Relaxed structures from a DFT study of Ru(Me-amd)2 adsorbed on Ru(0001)

They can include metastable forms and reference structures, such as a clean host or a free molecule. Learned potentials proposed many of the starting structures, and made any amorphous part.

A slab (C8H18N4Ru101), relaxed in rev-vdW-DF2 with the first 50 atoms held:
131
Lattice="13.5531 0 0 -6.7765 11.7373 0 0 0 25" pbc="T T F"
Ru 0 1.565 6
Ru 2.711 1.565 6
Ru 5.421 1.565 6
Ru 8.132 1.565 6
Ru 10.842 1.565 6
Ru -1.355 3.912 6
Ru 1.355 3.912 6
Ru 4.066 3.912 6
Ru 6.777 3.912 6
Ru 9.487 3.912 6
Ru -2.711 6.26 6
Ru 0 6.26 6
Ru 2.711 6.26 6
Ru 5.421 6.26 6
Ru 8.132 6.26 6
Ru -4.066 8.607 6
Ru -1.355 8.607 6
Ru 1.355 8.607 6
Ru 4.066 8.607 6
Ru 6.776 8.607 6
Ru -5.421 10.955 6
Ru -2.711 10.955 6
Ru 0 10.955 6
Ru 2.711 10.955 6
Ru 5.421 10.955 6
Ru 1.355 0.782 8.138
Ru 4.066 0.782 8.138
Ru 6.777 0.782 8.138
Ru 9.487 0.782 8.138
Ru 12.198 0.782 8.138
Ru 0 3.13 8.138
Ru 2.711 3.13 8.138
Ru 5.421 3.13 8.138
Ru 8.132 3.13 8.138
Ru 10.843 3.13 8.138
Ru -1.355 5.477 8.138
Ru 1.355 5.477 8.138
Ru 4.066 5.477 8.138
Ru 6.777 5.477 8.138
Ru 9.487 5.477 8.138
Ru -2.711 7.825 8.138
Ru 0 7.825 8.138
Ru 2.711 7.825 8.138
Ru 5.421 7.825 8.138
Ru 8.132 7.825 8.138
Ru -4.066 10.172 8.138
Ru -1.355 10.172 8.138
Ru 1.355 10.172 8.138
Ru 4.066 10.172 8.138
Ru 6.777 10.172 8.138
Ru -2.704 6.226 10.243
Ru -4.093 8.632 10.243
Ru 0.002 1.567 10.286
Ru 2.71 1.561 10.273
Ru 5.416 1.566 10.273
Ru 8.128 1.563 10.275
Ru 10.841 1.571 10.276
Ru -1.35 3.928 10.292
Ru 1.352 3.915 10.273
Ru 4.071 3.916 10.269
Ru 6.774 3.913 10.272
Ru 9.491 3.907 10.265
Ru -0.002 6.264 10.288
Ru 2.709 6.256 10.271
Ru 5.421 6.258 10.273
Ru 8.127 6.258 10.273
Ru -1.364 8.605 10.253
Ru 1.349 8.613 10.274
Ru 4.064 8.605 10.274
Ru 6.771 8.615 10.265
Ru -2.708 10.948 10.287
Ru 0.001 10.947 10.273
Ru -5.408 10.955 10.291
Ru 2.72 10.96 10.273
Ru 5.425 10.952 10.276
Ru -2.82 7.761 12.248
Ru 1.342 0.796 12.341
Ru 4.061 0.825 12.325
Ru 6.801 0.798 12.324
Ru 9.491 0.791 12.339
Ru 12.195 0.78 12.34
Ru 0.005 3.112 12.342
Ru 2.72 3.133 12.337
Ru 5.419 3.131 12.34
Ru 8.126 3.126 12.34
Ru 10.831 3.119 12.342
Ru 1.395 5.452 12.325
Ru 4.067 5.474 12.339
Ru 6.782 5.479 12.337
Ru 9.457 5.469 12.316
Ru 2.738 7.836 12.324
Ru 5.417 7.819 12.341
Ru 8.107 7.803 12.314
Ru 1.402 10.198 12.329
Ru 4.076 10.17 12.339
Ru 6.761 10.168 12.342
Ru 0.077 7.806 12.433
Ru -1.332 10.243 12.436
Ru -1.336 5.475 12.601
Ru -4.058 10.185 12.604
Ru -1.818 8.34 14.375
N -1.884 6.201 14.526
N 0.033 7.391 14.457
N -3.704 9.35 14.529
N -1.716 10.418 14.458
C -0.493 6.035 14.572
C -3.155 10.64 14.571
H 9.738 5.594 15.059
H 8.36 7.98 15.062
H 5.881 0.501 15.193
H 2.022 7.195 15.187
H 1.354 8.841 15.185
H 0.199 10.839 15.189
H 3.54 0.946 15.26
H 1.238 4.945 15.259
H 2.01 0.068 15.382
H -0.286 4.056 15.38
H 10.987 4.359 15.36
C -2.777 5.439 15.397
C 1.107 7.788 15.371
C -4.811 8.957 15.399
H 7.911 9.678 15.36
C -0.837 11.15 15.374
C 0.169 5.048 15.495
C -3.68 11.704 15.496
H -2.683 5.799 16.439
H 0.799 7.661 16.424
H -4.452 8.861 16.442
H -1.103 10.944 16.426
H 0.068 5.365 16.551
H -3.453 11.459 16.552

A slab (C8H18N4Ru101), relaxed in rev-vdW-DF2 with the first 50 atoms held:
131
Lattice="13.5531 0 0 -6.7765 11.7373 0 0 0 25" pbc="T T F"
Ru 0 1.565 6
Ru 2.711 1.565 6
Ru 5.421 1.565 6
Ru 8.132 1.565 6
Ru 10.842 1.565 6
Ru -1.355 3.912 6
Ru 1.355 3.912 6
Ru 4.066 3.912 6
Ru 6.777 3.912 6
Ru 9.487 3.912 6
Ru -2.711 6.26 6
Ru 0 6.26 6
Ru 2.711 6.26 6
Ru 5.421 6.26 6
Ru 8.132 6.26 6
Ru -4.066 8.607 6
Ru -1.355 8.607 6
Ru 1.355 8.607 6
Ru 4.066 8.607 6
Ru 6.776 8.607 6
Ru -5.421 10.955 6
Ru -2.711 10.955 6
Ru 0 10.955 6
Ru 2.711 10.955 6
Ru 5.421 10.955 6
Ru 1.355 0.782 8.138
Ru 4.066 0.782 8.138
Ru 6.777 0.782 8.138
Ru 9.487 0.782 8.138
Ru 12.198 0.782 8.138
Ru 0 3.13 8.138
Ru 2.711 3.13 8.138
Ru 5.421 3.13 8.138
Ru 8.132 3.13 8.138
Ru 10.843 3.13 8.138
Ru -1.355 5.477 8.138
Ru 1.355 5.477 8.138
Ru 4.066 5.477 8.138
Ru 6.777 5.477 8.138
Ru 9.487 5.477 8.138
Ru -2.711 7.825 8.138
Ru 0 7.825 8.138
Ru 2.711 7.825 8.138
Ru 5.421 7.825 8.138
Ru 8.132 7.825 8.138
Ru -4.066 10.172 8.138
Ru -1.355 10.172 8.138
Ru 1.355 10.172 8.138
Ru 4.066 10.172 8.138
Ru 6.777 10.172 8.138
Ru -0.005 1.565 10.274
Ru 2.704 1.569 10.269
Ru 5.423 1.558 10.279
Ru 8.127 1.565 10.293
Ru 10.84 1.573 10.282
Ru -1.361 3.916 10.282
Ru 1.353 3.917 10.274
Ru 4.064 3.917 10.273
Ru 6.778 3.914 10.268
Ru 9.485 3.91 10.282
Ru -2.71 6.263 10.282
Ru -0.008 6.258 10.281
Ru 2.705 6.254 10.265
Ru 5.421 6.262 10.271
Ru 8.128 6.262 10.273
Ru -4.066 8.605 10.268
Ru -1.358 8.612 10.293
Ru 1.35 8.592 10.259
Ru 4.071 8.605 10.272
Ru 6.774 8.606 10.271
Ru -5.426 10.955 10.273
Ru -2.703 10.956 10.279
Ru -0.003 10.957 10.276
Ru 2.722 10.967 10.259
Ru 5.423 10.962 10.265
Ru 1.346 0.785 12.338
Ru 4.011 0.814 12.323
Ru 12.219 0.787 12.335
Ru -0.002 3.131 12.34
Ru 2.704 3.137 12.338
Ru 10.847 3.142 12.349
Ru 5.395 3.164 12.319
Ru 8.142 3.171 12.334
Ru -1.363 5.468 12.349
Ru 1.361 5.457 12.335
Ru 4.068 5.476 12.341
Ru 6.777 5.479 12.342
Ru 9.479 5.482 12.349
Ru -2.741 7.796 12.334
Ru 2.742 7.818 12.317
Ru 5.427 7.821 12.341
Ru 8.13 7.823 12.342
Ru 1.439 10.124 12.282
Ru 4.088 10.148 12.317
Ru -4.109 10.178 12.319
Ru 6.779 10.171 12.341
Ru 9.482 0.768 12.415
Ru 6.775 0.866 12.432
Ru 0.01 7.837 12.414
Ru -1.428 10.132 12.432
N 8.991 0.149 14.494
N 0.299 8.569 14.494
Ru 0.315 10.772 14.475
N 6.907 1.107 14.573
H 2.299 7.928 14.625
N -1.572 9.897 14.572
H 3.775 10.479 14.622
H 4.912 1.735 14.739
H -3.114 11.31 14.741
C 1.372 7.886 15.23
C 3.344 11.298 15.23
C 8.071 0.832 15.268
C 5.851 1.813 15.308
C -0.754 9.025 15.267
C -2.712 10.457 15.308
H 10.916 0.306 15.395
H 6.104 2.884 15.393
H 1.128 6.823 15.389
H -3.512 9.702 15.392
H 1.588 8.385 16.191
H 3.018 10.855 16.187
H 5.696 1.385 16.312
H 8.751 2.53 16.334
H -1.934 7.632 16.34
H -2.419 10.803 16.314
C 8.416 1.5 16.564
C -1.164 8.396 16.563
H 9.233 0.988 17.079
H -0.325 7.893 17.052
H 7.56 1.567 17.244
H -1.597 9.117 17.263

A slab (C8H18N4Ru101), relaxed in rev-vdW-DF2 with the first 50 atoms held:
131
Lattice="13.5531 0 0 -6.7765 11.7373 0 0 0 25" pbc="T T F"
Ru 0 1.565 6
Ru 2.711 1.565 6
Ru 5.421 1.565 6
Ru 8.132 1.565 6
Ru 10.842 1.565 6
Ru -1.355 3.912 6
Ru 1.355 3.912 6
Ru 4.066 3.912 6
Ru 6.777 3.912 6
Ru 9.487 3.912 6
Ru -2.711 6.26 6
Ru 0 6.26 6
Ru 2.711 6.26 6
Ru 5.421 6.26 6
Ru 8.132 6.26 6
Ru -4.066 8.607 6
Ru -1.355 8.607 6
Ru 1.355 8.607 6
Ru 4.066 8.607 6
Ru 6.776 8.607 6
Ru -5.421 10.955 6
Ru -2.711 10.955 6
Ru 0 10.955 6
Ru 2.711 10.955 6
Ru 5.421 10.955 6
Ru 1.355 0.782 8.138
Ru 4.066 0.782 8.138
Ru 6.777 0.782 8.138
Ru 9.487 0.782 8.138
Ru 12.198 0.782 8.138
Ru 0 3.13 8.138
Ru 2.711 3.13 8.138
Ru 5.421 3.13 8.138
Ru 8.132 3.13 8.138
Ru 10.843 3.13 8.138
Ru -1.355 5.477 8.138
Ru 1.355 5.477 8.138
Ru 4.066 5.477 8.138
Ru 6.777 5.477 8.138
Ru 9.487 5.477 8.138
Ru -2.711 7.825 8.138
Ru 0 7.825 8.138
Ru 2.711 7.825 8.138
Ru 5.421 7.825 8.138
Ru 8.132 7.825 8.138
Ru -4.066 10.172 8.138
Ru -1.355 10.172 8.138
Ru 1.355 10.172 8.138
Ru 4.066 10.172 8.138
Ru 6.777 10.172 8.138
Ru 9.469 3.924 10.243
Ru 0.002 1.565 10.289
Ru 2.72 1.561 10.272
Ru 5.426 1.564 10.277
Ru 8.141 1.569 10.281
Ru 10.852 1.573 10.271
Ru -1.364 3.918 10.284
Ru 1.346 3.912 10.283
Ru 4.059 3.912 10.275
Ru 6.763 3.916 10.268
Ru -2.698 6.27 10.261
Ru -0.003 6.261 10.267
Ru 2.711 6.259 10.281
Ru 5.419 6.258 10.269
Ru 8.12 6.271 10.267
Ru -4.058 8.609 10.271
Ru -1.357 8.608 10.272
Ru 1.362 8.614 10.282
Ru 4.064 8.605 10.257
Ru 6.774 8.601 10.269
Ru 5.416 10.942 10.258
Ru -5.41 10.956 10.261
Ru -2.704 10.954 10.274
Ru 0.004 10.962 10.272
Ru 2.719 10.969 10.286
Ru 1.431 0.766 12.329
Ru 4.088 0.777 12.346
Ru 6.771 0.789 12.336
Ru 2.725 3.121 12.337
Ru 5.414 3.133 12.339
Ru 8.074 3.147 12.321
Ru 1.385 5.497 12.337
Ru 4.061 5.474 12.339
Ru 6.77 5.488 12.333
Ru 9.432 5.518 12.295
Ru -2.704 7.839 12.34
Ru 0.002 7.84 12.341
Ru 2.709 7.825 12.338
Ru 5.429 7.816 12.33
Ru 8.138 7.829 12.34
Ru 6.82 10.118 12.305
Ru -4.052 10.16 12.336
Ru -1.343 10.171 12.344
Ru 1.335 10.154 12.336
Ru 12.341 0.647 12.403
Ru 9.5 0.776 12.441
Ru 0.004 3.133 12.417
Ru 10.752 3.292 12.384
Ru -1.324 5.474 12.432
Ru 4.049 10.182 12.425
N 12.182 0.044 14.418
Ru 11.466 1.941 14.377
N -0.505 3.377 14.448
N 10.85 3.886 14.398
N 9.964 0.466 14.465
C -1.398 4.558 14.451
C 4.129 11.054 14.45
H 9.5 5.495 14.812
H 6.795 10.241 14.911
H 0.624 0.177 15.046
H 8.844 3.842 15.008
C 9.74 4.462 15.151
C 6.522 11.276 15.21
H 8.267 1.357 15.303
H 1.159 2.417 15.28
H 1.257 4.188 15.326
H 1.429 11.317 15.271
C 8.868 0.449 15.437
C 0.573 3.33 15.441
H -1.905 6.406 15.44
H 4.703 9.212 15.413
C -1.189 5.581 15.547
H -0.184 6.016 15.47
H 2.97 9.542 15.456
C 3.959 10.011 15.534
H 9.985 4.509 16.227
H 6.269 11.27 16.285
H 9.253 0.415 16.471
H 0.169 3.326 16.469
H 4.067 10.445 16.547
H -1.306 5.138 16.555

A slab (C8H18N4Ru101), relaxed in rev-vdW-DF2 with the first 50 atoms held:
131
Lattice="13.5531 0 0 -6.7765 11.7373 0 0 0 25" pbc="T T F"
Ru 0 1.565 6
Ru 2.711 1.565 6
Ru 5.421 1.565 6
Ru 8.132 1.565 6
Ru 10.842 1.565 6
Ru -1.355 3.912 6
Ru 1.355 3.912 6
Ru 4.066 3.912 6
Ru 6.777 3.912 6
Ru 9.487 3.912 6
Ru -2.711 6.26 6
Ru 0 6.26 6
Ru 2.711 6.26 6
Ru 5.421 6.26 6
Ru 8.132 6.26 6
Ru -4.066 8.607 6
Ru -1.355 8.607 6
Ru 1.355 8.607 6
Ru 4.066 8.607 6
Ru 6.776 8.607 6
Ru -5.421 10.955 6
Ru -2.711 10.955 6
Ru 0 10.955 6
Ru 2.711 10.955 6
Ru 5.421 10.955 6
Ru 1.355 0.782 8.138
Ru 4.066 0.782 8.138
Ru 6.777 0.782 8.138
Ru 9.487 0.782 8.138
Ru 12.198 0.782 8.138
Ru 0 3.13 8.138
Ru 2.711 3.13 8.138
Ru 5.421 3.13 8.138
Ru 8.132 3.13 8.138
Ru 10.843 3.13 8.138
Ru -1.355 5.477 8.138
Ru 1.355 5.477 8.138
Ru 4.066 5.477 8.138
Ru 6.777 5.477 8.138
Ru 9.487 5.477 8.138
Ru -2.711 7.825 8.138
Ru 0 7.825 8.138
Ru 2.711 7.825 8.138
Ru 5.421 7.825 8.138
Ru 8.132 7.825 8.138
Ru -4.066 10.172 8.138
Ru -1.355 10.172 8.138
Ru 1.355 10.172 8.138
Ru 4.066 10.172 8.138
Ru 6.777 10.172 8.138
Ru -0.002 1.565 10.27
Ru 2.711 1.569 10.273
Ru 5.421 1.565 10.271
Ru 8.132 1.559 10.273
Ru 10.841 1.567 10.28
Ru -1.36 3.912 10.283
Ru 1.357 3.91 10.272
Ru 4.064 3.913 10.275
Ru 6.772 3.913 10.274
Ru 9.491 3.907 10.284
Ru -2.714 6.253 10.273
Ru 0.007 6.269 10.262
Ru 2.713 6.26 10.268
Ru 5.418 6.261 10.266
Ru 8.12 6.268 10.262
Ru -4.061 8.593 10.294
Ru -1.361 8.601 10.29
Ru 1.359 8.613 10.274
Ru 4.065 8.605 10.275
Ru 6.775 8.612 10.276
Ru -5.42 10.953 10.27
Ru -2.714 10.952 10.271
Ru -0.005 10.953 10.276
Ru 2.708 10.959 10.276
Ru 5.422 10.962 10.28
Ru 1.365 0.777 12.345
Ru 4.067 0.787 12.343
Ru 6.764 0.772 12.342
Ru 9.486 0.762 12.337
Ru 12.206 0.769 12.338
Ru 0.039 3.125 12.333
Ru 2.717 3.13 12.34
Ru 5.415 3.132 12.337
Ru 8.096 3.12 12.334
Ru 1.359 5.486 12.335
Ru 4.066 5.477 12.345
Ru 6.76 5.469 12.327
Ru 0.044 7.84 12.332
Ru 2.718 7.821 12.339
Ru 5.397 7.818 12.33
Ru -4.058 10.215 12.323
Ru -1.345 10.193 12.333
Ru 1.357 10.178 12.34
Ru 4.064 10.174 12.337
Ru 6.758 10.207 12.324
Ru -1.217 5.443 12.351
Ru 9.352 5.426 12.36
Ru 8.125 7.84 12.419
Ru 10.857 3.126 12.452
Ru -2.7 7.864 12.451
Ru -2.801 5.777 14.269
H 8.524 2.662 14.546
N 11.004 3.644 14.537
N 8.323 8.123 14.51
N -2.897 7.853 14.603
H -0.43 3.496 14.677
H 6.295 7.741 14.838
H -0.827 7.664 14.933
C -4.089 8.383 15.112
H 6.743 9.445 15.081
C 7.081 8.403 15.237
H -1.442 9.305 15.218
C -1.329 3.237 15.267
C 9.931 4.082 15.348
C -1.672 8.233 15.347
H 12.204 2.143 15.405
C 8.612 3.385 15.383
H 7.759 4.077 15.366
H -1.261 3.748 16.239
N 10.296 5.06 16.202
H -3.227 10.025 16.169
H 8.552 2.784 16.31
H 7.183 8.206 16.316
C -4.017 9.276 16.321
H -1.762 7.992 16.419
H -4.956 9.814 16.477
H 8.389 5.939 16.647
C 9.313 5.582 17.137
H -3.769 8.723 17.241
H 9.761 6.413 17.698
H 9.029 4.802 17.865
